Relaxed crystal structures

PdAsP (Cc), relaxed in r2SCAN+rVV10:
{"group": "Cc", "cell": {"a": 6.961, "b": 6.036, "c": 6.044, "beta": 121.02}, "sites": [["Pd", "4a", 0.247, 0.2385, 0.004], ["P", "4a", 0.1912, 0.1175, 0.3334], ["As", "4a", 0.3048, 0.3801, 0.6638]]}

PdPtP4 (P21/c), relaxed in HSE06:
{"group": "P2_1/c", "cell": {"a": 5.698, "b": 5.697, "c": 5.698, "beta": 90.07}, "sites": [["Pd", "2a", 0, 0, 0], ["Pt", "2d", 0.5, 0, 0.5], ["P", "4e", 0.3902, 0.3899, 0.3894], ["P", "4e", 0.1105, 0.6103, 0.8904]]}

LaPdP (P63/mmc), relaxed in r2SCAN+rVV10:
{"group": "P6_3/mmc", "cell": {"a": 4.268, "c": 7.943}, "sites": [["La", "2a", 0, 0, 0], ["Pd", "2c", "1/3", "2/3", 0.25], ["P", "2d", "1/3", "2/3", 0.75]]}

PdSi3P4 (I-42m), relaxed in r2SCAN+rVV10:
{"group": "I-42m", "cell": {"a": 5.253, "c": 10.521}, "sites": [["Pd", "2a", 0, 0, 0], ["Si", "2b", 0, 0, 0.5], ["Si", "4d", 0, 0.5, 0.25], ["P", "8i", 0.2546, 0.2546, 0.1241]]}

PdSi5P4 (I-4), relaxed in r2SCAN+rVV10:
{"group": "I-4", "cell": {"a": 8.338, "c": 5.321}, "sites": [["Pd", "2a", 0, 0, 0], ["Si", "2c", 0, 0.5, 0.25], ["Si", "8g", 0.3928, 0.1983, 0.0146], ["P", "8g", 0.1973, 0.101, 0.2659]]}

PdSi3P4 (P-43m), relaxed in r2SCAN+rVV10:
{"group": "P-43m", "cell": {"a": 5.26}, "sites": [["Pd", "1a", 0, 0, 0], ["Si", "3c", 0, 0.5, 0.5], ["P", "4e", 0.2488, 0.2488, 0.2488]]}

ScPdP (F-43m), relaxed in r2SCAN+rVV10:
{"group": "F-43m", "cell": {"a": 5.952}, "sites": [["Sc", "4a", 0, 0, 0], ["P", "4b", 0.5, 0.5, 0.5], ["Pd", "4c", 0.25, 0.25, 0.25]]}

RuPdP4 (P21), relaxed in r2SCAN+rVV10:
{"group": "P2_1", "cell": {"a": 5.785, "b": 5.835, "c": 5.901, "beta": 112.29}, "sites": [["Ru", "2a", 0.2716, 0, 0.0401], ["Pd", "2a", 0.7288, -0.0017, 0.463], ["P", "2a", 0.3517, 0.3707, 0.9568], ["P", "2a", 0.6835, 0.6155, 0.5777], ["P", "2a", 0.1592, 0.6211, 0.1096], ["P", "2a", 0.8388, 0.3825, 0.3777]]}

PdPtP4 (P21/c), relaxed in r2SCAN+rVV10:
{"group": "P2_1/c", "cell": {"a": 6.904, "b": 5.842, "c": 5.85, "beta": 121.84}, "sites": [["Pd", "2a", 0, 0, 0], ["Pt", "2d", 0.5, 0, 0.5], ["P", "4e", 0.9372, 0.8742, 0.3343], ["P", "4e", 0.4354, 0.3735, 0.3326]]}

PdPtP4 (P2/m), relaxed in r2SCAN+rVV10:
{"group": "P2/m", "cell": {"a": 4.539, "b": 3.689, "c": 5.735, "beta": 90.17}, "sites": [["Pd", "1a", 0, 0, 0], ["Pt", "1h", 0.5, 0.5, 0.5], ["P", "2m", 0.1927, 0, 0.3865], ["P", "2n", 0.6912, 0.5, 0.1145]]}
